Relaxed surfaces of RbKCuTaSe4 (F222)

Miller indices refer to the conventional cell with roughly a = 5.7 Å, b = 13.6 Å, c = 24.0 Å. A slab's termination, or an adsorbate's site, needn't be the most stable one. Unless it was free, the lattice is the bulk crystal's, which may come from another functional.

A (011) slab (4 Cu, 4 K, 4 Rb, 16 Se and 4 Ta atoms), relaxed in r2SCAN+rVV10:
32
Lattice="5.7227 0 0 0 13.8559 0 0 0 26.0971" pbc="T T F"
Rb 5.503 0.486 8.078
Se 5.635 4.298 8.147
Se 1.53 11.201 8.203
K 1.617 7.467 8.317
Se 2.696 1.755 9.437
Se 4.453 8.707 9.476
Cu 4.183 3.633 9.993
Ta 1.315 3.652 9.986
Ta 0.117 10.596 10.051
Cu 2.976 10.583 10.064
Se 2.734 5.477 10.675
Se 4.432 12.427 10.742
Se 5.645 3.021 11.845
Se 1.507 9.99 11.921
K 1.55 13.693 12.216
Rb 5.61 6.779 12.257
Rb 2.749 3.736 13.84
K 4.411 10.677 13.881
Se 4.369 0.525 14.176
Se 2.784 7.493 14.252
Se 5.596 5.037 15.422
Se 1.57 11.943 15.355
Cu 0.114 13.787 16.033
Ta 2.978 13.775 16.046
Cu 1.322 6.882 16.104
Ta 4.176 6.862 16.111
Se 1.592 1.807 16.621
Se 5.557 8.759 16.66
K 4.479 3.047 17.78
Se 4.391 13.169 17.894
Se 2.773 6.216 17.95
Rb 2.642 10.028 18.019

A (001) slab (2 Cu, 2 K, 2 Rb, 8 Se and 2 Ta atoms), relaxed in r2SCAN+rVV10 with the first 6 atoms held:
16
Lattice="5.7227 0 0 2.8614 6.8045 0 0 0 25.3298" pbc="T T F"
Se 5.693 2.029 11.047
Se 2.891 4.776 11.047
Rb 2.861 0 11.364
K 4.292 3.402 14.004
Se 1.463 1.407 14.329
Se 7.121 5.398 14.329
Rb 0 0 8.049
Se 2.877 2.025 8.271
Se 5.707 4.779 8.271
Ta 4.292 3.402 9.643
Cu 1.431 3.402 9.672
Cu 0 0 15.684
Ta 2.861 0 15.713
Se 4.273 1.402 17.064
K 1.431 3.402 17.118
Se 4.311 5.402 17.064

A (111) slab (6 Cu, 6 K, 6 Rb, 24 Se and 6 Ta atoms), relaxed in r2SCAN+rVV10 with the first 16 atoms held:
48
Lattice="7.3816 0 0 1.1091 12.3548 0 0 0 30.4817" pbc="T T F"
Se 5.518 1.16 13.104
Cu 3.691 5.896 13.316
Se 1.839 10.619 13.588
Rb 7.382 7.563 13.681
Se 1.859 4.364 13.815
Ta 7.382 11.792 14.605
K 2.582 1.086 14.965
Se 5.543 10.302 15.041
Se 4.391 6.853 15.449
Rb 6.272 3.665 15.529
Ta 2.582 5.333 15.893
Se 7.027 0.376 16.688
K 2.582 9.58 16.821
Se 0.773 6.529 16.931
Cu 6.272 11.229 17.182
Se 3.305 3.585 17.378
Se 0.389 2.427 8.139
Cu 5.72 6.58 8.276
Se 3.947 11.685 8.409
Rb 2.145 8.891 8.527
Se 3.819 5.35 8.573
Ta 1.085 0.573 9.449
K 4.749 1.952 9.482
Se 7.699 11.466 9.92
Se 6.651 7.738 10.022
Rb 1.102 4.582 10.575
Ta 4.713 6.344 10.655
Se 1.952 1.4 11.569
K 4.809 10.835 11.592
Se 3.044 7.67 11.737
Cu 0.008 0 12.033
Se 5.422 4.644 12.163
Se 3.453 0.125 18.377
Cu 1.464 4.752 18.485
Se 6.969 9.449 18.698
Se 6.892 3.359 18.949
Rb 5.114 6.356 18.894
Ta 5.282 10.72 19.815
K 0.381 0.243 19.869
Se 3.319 9.325 20.373
Se 2.305 5.537 20.634
Ta 7.752 4.154 21.079
Rb 4.179 2.649 21.288
K 7.913 8.108 21.689
Se 6.234 11.555 21.936
Se 6.086 5.501 22.132
Cu 4.35 10.278 22.19
Se 0.908 2.231 22.372

A (131) slab (6 Cu, 6 K, 6 Rb, 24 Se and 6 Ta atoms), relaxed in r2SCAN+rVV10 with the first 19 atoms held:
48
Lattice="10.9539 0 0 2.2423 12.2002 0 0 0 28.0903" pbc="T T F"
Cu 5.735 7.265 11.837
Cu 8.969 1.036 12.716
Se 6.949 2.412 12.723
K 3.492 2.706 12.962
Se 10.99 2.356 13.106
Ta 3.492 7.006 13.595
Se 12.495 8.412 13.594
Rb 8.969 8.695 13.844
Se 5.443 8.352 14.002
Se 6.999 11.663 14.045
K 3.492 11.307 14.229
Ta 6.727 0.777 14.475
Se 10.939 11.595 14.507
Se 10.206 5.396 14.984
Rb 6.727 5.059 15.105
Se 3.248 5.347 15.318
Cu 1.25 6.747 15.354
Cu 4.485 0.518 16.233
Se 2.464 1.894 16.24
Se 7.933 6.033 7.91
Cu 9.898 7.119 8.335
Se 11.474 3.14 9.37
K 8.204 3.269 9.737
Ta 7.909 7.35 9.973
Se 6.091 8.889 10.049
Se 10.074 8.561 10.124
Rb 2.638 9.382 10.329
Se 9.245 0.056 10.485
K 8.013 11.542 10.815
Ta 0.304 1.366 10.921
Se 2.284 0.017 11.015
Se 3.74 5.918 11.459
Rb 11.23 5.539 11.769
Se 7.749 5.884 11.862
K 9.981 2.255 16.259
Se 6.507 1.838 16.623
Se 7.967 7.721 17.148
Ta 9.934 6.351 17.182
Rb 4.434 8.35 17.35
Se 11.911 7.709 17.608
K 9.809 10.487 17.573
Se 2.365 11.356 17.779
Se 6.402 11.087 18.01
Ta 2.284 0.358 18.068
Rb 2.186 4.523 18.532
Se 9.726 4.53 18.682
Cu 0.225 0.52 19.63
Se 2.179 1.554 20.198

A (101) slab (8 Cu, 8 K, 8 Rb, 32 Se and 8 Ta atoms), relaxed in r2SCAN+rVV10 with the first 20 atoms held:
64
Lattice="12.4045 0 0 0 13.609 0 0 0 27.62" pbc="T T F"
Cu 0 0 12.418
Ta 6.202 3.402 12.418
Ta 0 6.805 12.418
Cu 6.202 10.207 12.418
K 10.432 3.402 13.421
Rb 4.211 6.805 13.416
Se 4.526 2.029 13.46
Se 10.756 8.211 13.464
Se 4.512 11.58 13.518
Se 10.741 12.202 13.527
Se 7.232 4.776 14.102
Se 1.003 5.398 14.093
Rb 7.533 0 14.204
Se 0.988 1.407 14.156
Se 7.218 8.833 14.16
K 1.312 10.207 14.199
Ta 11.744 0 15.202
Cu 5.542 3.402 15.202
Cu 11.744 6.805 15.202
Ta 5.542 10.207 15.202
Se 6.03 11.684 7.99
Se 12.326 12.001 8.057
Rb 9.181 13.269 8.471
Se 8.848 9.053 8.746
K 3.006 10.535 8.736
Se 2.566 1.218 8.776
Ta 7.016 10.268 9.636
Ta 0.81 13.514 9.673
Cu 6.669 3.401 9.861
Cu 0.446 6.816 9.861
Se 11.492 1.337 10.627
Se 5.321 8.829 10.623
Se 5.078 4.794 10.72
Se 11.323 5.358 10.739
Rb 4.929 13.495 10.723
K 11.087 10.382 10.753
Se 7.898 2.043 11.237
Se 1.653 8.205 11.232
Rb 8.155 6.895 11.326
K 1.899 3.209 11.362
Se 7.896 11.674 11.409
Se 1.701 12.137 11.468
Se 3.848 4.869 16.211
Se 10.043 5.332 16.152
Rb 3.59 0.09 16.294
K 9.846 10.014 16.258
Se 10.091 1.4 16.388
Se 3.847 8.848 16.383
K 0.657 3.578 16.867
Rb 6.815 6.69 16.897
Se 6.667 11.598 16.9
Se 0.422 12.163 16.881
Se 6.424 2.024 16.997
Se 0.253 8.141 16.993
Cu 11.298 0.011 17.759
Cu 5.076 10.205 17.759
Ta 10.935 6.709 17.947
Ta 4.729 3.464 17.985
Se 9.179 8.022 18.844
Se 2.896 2.249 18.874
K 8.739 3.731 18.884
Rb 2.563 6.464 19.149
Se 5.715 4.88 19.63
Se 11.823 5.196 19.563

A (121) slab (10 Cu, 10 K, 10 Rb, 40 Se and 10 Ta atoms), relaxed in r2SCAN+rVV10 with the first 40 atoms held:
80
Lattice="12.4045 0 0 -2.6401 17.585 0 0 0 28.8789" pbc="T T F"
Se 9.436 10.544 12.196
Cu 0 0 12.278
Cu 5.542 4.396 12.278
Se 3.852 6.156 12.259
Ta -1.32 8.793 12.278
Se 5.898 11.466 12.341
Ta 4.222 13.189 12.278
Se -0.977 15.794 12.31
Se 0.988 2.189 12.731
Se 5.252 15.318 12.711
Rb 2.891 9.425 13.05
K 8.452 13.824 13.054
Rb 7.533 1.131 13.66
K 0.652 5.524 13.656
Se 2.546 12.786 13.954
Se 8.101 17.199 14.027
Ta 11.744 1.763 14.432
Se 10.096 3.515 14.351
Ta 4.882 6.16 14.432
Cu 10.424 10.556 14.432
Cu 3.562 14.952 14.432
Se 1.872 16.712 14.414
Se 6.558 4.437 14.496
Se -0.317 8.764 14.465
Se 5.912 8.289 14.865
Se -0.992 12.745 14.886
Rb 3.551 2.396 15.205
K 9.112 6.795 15.208
Rb 5.553 11.687 15.814
K -1.328 16.08 15.811
Se 3.206 5.757 16.109
Se 8.761 10.169 16.182
Se 8.116 14.071 16.506
Se 0.343 1.735 16.62
Cu 11.084 3.527 16.587
Cu 4.222 7.923 16.587
Se 2.532 9.683 16.569
Ta 9.764 12.319 16.587
Ta 2.902 16.715 16.587
Se 4.578 14.992 16.65
Se 4.671 2.913 7.936
Cu 6.07 1.108 7.989
Se -0.184 16.182 8.575
Rb 6.372 15.377 9.36
K 2.044 1.74 9.571
Se 7.542 0.828 9.741
Se 9.286 13.792 9.751
Se 11.501 0.145 10.016
Ta 5.971 2.73 10.003
Se 3.239 13.21 9.998
Ta -1.974 15.859 10.098
Cu 4.899 11.675 10.282
Se 7.178 4.722 10.497
Se 0.416 9.252 10.733
K 10.157 3.25 10.988
Rb 2.145 16.403 11.069
K -0.289 12.476 11.22
Rb 7.068 8.022 11.521
Se 4.525 2.224 11.842
Se 10.15 6.603 11.929
Se 6.504 1.3 16.964
Se -0.309 5.701 17.018
K 6.843 17.54 17.197
K -0.525 9.06 17.732
Rb 1.742 12.993 17.666
Rb 6.394 4.669 17.964
Se 1.123 16.323 18.105
Se 9.462 3.177 18.358
Cu 9.08 13.817 18.583
Ta 10.572 5.233 18.809
Ta 3.488 9.615 18.797
Se 8.985 7.145 18.897
Se 5.084 7.771 18.88
Se -1.685 12.254 18.871
Se 4.661 11.652 19.209
K 7.471 10.043 19.28
Rb 2.207 5.975 19.449
Se 1.648 9.285 20.261
Cu 10.341 6.94 20.746
Se -0.689 5.134 20.969

A (313) slab (12 Cu, 12 K, 12 Rb, 48 Se and 12 Ta atoms), relaxed in r2SCAN+rVV10 with the first 48 atoms held:
96
Lattice="12.4045 0 0 -0.66 20.6025 0 0 0 30.153" pbc="T T F"
Ta 5.542 10.489 12.548
Se 3.852 18.741 12.533
Se 10.081 19.358 12.458
Se 0.988 1.629 12.7
Rb 7.533 0.241 12.938
Se 10.096 15.396 12.935
Cu 11.744 7.118 13.008
Rb 3.551 13.995 13.077
K 0.652 17.472 13.393
Cu 5.542 3.747 13.467
K 9.772 10.625 13.541
Se 6.558 16.106 13.54
Se 3.866 9.269 13.766
Ta 11.744 0.376 13.927
Se 0.343 12.693 13.938
Se 6.572 12.078 14.03
Se 10.081 5.874 14.297
Se 3.852 5.257 14.372
Ta 4.882 17.608 14.387
Se 0.328 8.747 14.539
Se 10.096 1.912 14.774
Rb 6.873 7.36 14.777
Cu 11.084 14.237 14.847
Rb 3.551 0.511 14.916
K 0.652 3.988 15.232
Cu 4.882 10.866 15.306
Se 6.558 2.622 15.379
K 9.112 17.743 15.38
Se 3.206 16.388 15.605
Ta 11.084 7.495 15.766
Se -0.317 19.811 15.777
Se 5.912 19.196 15.87
Se 9.421 12.993 16.136
Ta 4.882 4.124 16.226
Se 3.192 12.375 16.211
Se -0.332 15.866 16.378
Se 9.436 9.03 16.613
Rb 6.213 14.478 16.616
Cu 11.084 0.753 16.686
Rb 2.891 7.63 16.755
K -0.008 11.106 17.072
Cu 4.222 17.984 17.145
K 9.112 4.259 17.219
Se 5.898 9.74 17.218
Se 3.206 2.903 17.444
Se 12.088 6.327 17.616
Ta 10.424 14.613 17.605
Se 5.912 5.712 17.709
Cu 7.018 3.047 8.251
Se 5.333 4.521 8.756
Se 11.545 4.971 8.921
Se 1.9 7.817 9.207
Rb 8.538 6.518 9.308
Se 8.143 1.928 9.896
K 2.032 3.271 10.006
Cu 6.076 10.178 10.022
Ta 0.13 6.671 10.292
Se 10.721 12.27 10.649
Ta 6.328 3.377 10.719
Se 4.507 11.706 10.654
Se 1.123 15.089 11.002
Se 10.871 8.261 11.072
Rb 7.762 13.742 11.139
K 1.104 10.387 11.298
Rb 4.187 6.753 11.384
Se 7.217 8.947 11.576
K 10.577 3.55 11.827
Se 4.662 2.127 11.881
Cu 5.496 17.292 11.884
Ta 11.778 13.885 12.064
Se 7.258 4.997 12.209
Se 1.023 5.538 12.239
Se 8.732 20.078 17.915
Se 2.551 19.579 17.959
Ta 4.182 11.216 18.097
Se 11.96 2.385 18.243
Cu 10.477 7.818 18.267
Rb 6.072 1.001 18.374
Se 8.775 16.186 18.566
K -0.549 18.379 18.691
K 8.126 11.417 18.831
Rb 2.325 14.628 18.912
Se 5.043 16.801 19.1
Se 2.382 10.088 19.166
Ta 10.312 1.11 19.404
Se 5.273 12.785 19.531
Se 11.405 13.343 19.489
Ta 3.409 18.413 19.897
Cu 9.867 14.907 20.123
Se 8.539 2.603 20.236
Rb 2.178 1.283 20.365
K 7.352 18.586 20.591
Se 1.558 17.367 20.951
Se 4.478 20.024 21.313
Se 10.613 20.521 21.353
Cu 9.597 1.399 21.869

A (313) slab (12 Cu, 12 K, 12 Rb, 48 Se and 12 Ta atoms), relaxed in r2SCAN+rVV10 with the first 42 atoms held:
96
Lattice="12.4045 0 0 -0.66 20.6025 0 0 0 28.5074" pbc="T T F"
Se 0.328 8.747 11.871
Se 10.096 1.912 12.105
Rb 6.873 7.36 12.108
Rb 3.551 0.511 12.248
Cu 11.084 14.237 12.178
K 0.652 3.988 12.564
Cu 4.882 10.866 12.638
Se 6.558 2.622 12.71
K 9.112 17.743 12.712
Se 3.206 16.388 12.937
Ta 11.084 7.495 13.098
Se -0.317 19.811 13.108
Se 5.912 19.196 13.201
Se 3.192 12.375 13.543
Se 9.421 12.993 13.467
Ta 4.882 4.124 13.557
Se -0.332 15.866 13.71
Se 9.436 9.03 13.944
Rb 6.213 14.478 13.948
Cu 11.084 0.753 14.017
Rb 2.891 7.63 14.087
K -0.008 11.106 14.403
Se 5.898 9.74 14.55
Cu 4.222 17.984 14.477
K 9.112 4.259 14.551
Se 3.206 2.903 14.776
Se 12.088 6.327 14.947
Ta 10.424 14.613 14.937
Se 5.912 5.712 15.04
Se 8.761 20.111 15.306
Ta 4.222 11.242 15.397
Se 2.532 19.494 15.382
Se 12.073 2.381 15.549
Rb 6.213 0.994 15.787
Se 8.776 16.148 15.783
Cu 10.424 7.871 15.856
Rb 2.231 14.748 15.926
K 11.737 18.225 16.242
Cu 4.222 4.5 16.316
K 8.452 11.377 16.39
Se 5.238 16.858 16.389
Se 2.546 10.022 16.615
Se 4.726 11.661 8.059
Se 11.006 12.004 8.097
Rb 7.857 13.333 8.308
Se 1.226 14.924 8.409
K 1.696 10.69 8.973
Se 7.537 9.158 9.222
Cu 5.339 17.334 9.186
Ta 11.881 13.743 9.481
Se 3.77 18.861 9.828
Se 10.082 19.399 9.815
Ta 5.705 10.503 9.899
Se 1.122 1.643 10.184
Se 10.141 15.274 10.22
Rb 7.759 0.223 10.299
Rb 3.602 13.89 10.502
K 0.4 17.452 10.463
Cu 11.585 7.227 10.57
Se 6.513 16.133 10.737
K 9.749 10.813 10.986
Cu 5.462 3.786 11.052
Se 4.005 9.225 11.079
Ta 11.79 0.409 11.236
Se 6.571 12.173 11.438
Se 0.377 12.638 11.452
Se 3.827 5.264 11.632
Se 10.053 5.853 11.569
Ta 4.825 17.652 11.716
Ta 10.481 1.086 16.774
Se 5.284 12.853 16.941
Se 11.446 13.434 16.854
Se 8.723 6.56 17
Se 2.533 6.102 17.099
Ta 3.511 18.326 17.267
Se 11.337 9.476 17.409
Cu 9.856 14.962 17.442
Rb 5.506 7.991 17.538
Se 8.826 2.633 17.76
Cu 3.694 11.536 17.918
K 11.731 4.914 17.955
K 7.464 18.567 18.012
Rb 2.364 1.201 18.053
Se 5.113 3.399 18.281
Se 1.724 17.166 18.326
Ta 9.599 8.217 18.556
Se 10.832 20.414 18.64
Se 4.591 19.895 18.705
Ta 3.411 4.955 19.051
Se 7.848 9.674 19.21
Cu 9.961 1.376 19.302
Rb 1.229 8.059 19.785
K 7.422 5.338 19.916
Se 1.572 3.883 20.097
Se 10.469 6.967 20.392
Se 4.391 6.592 20.485
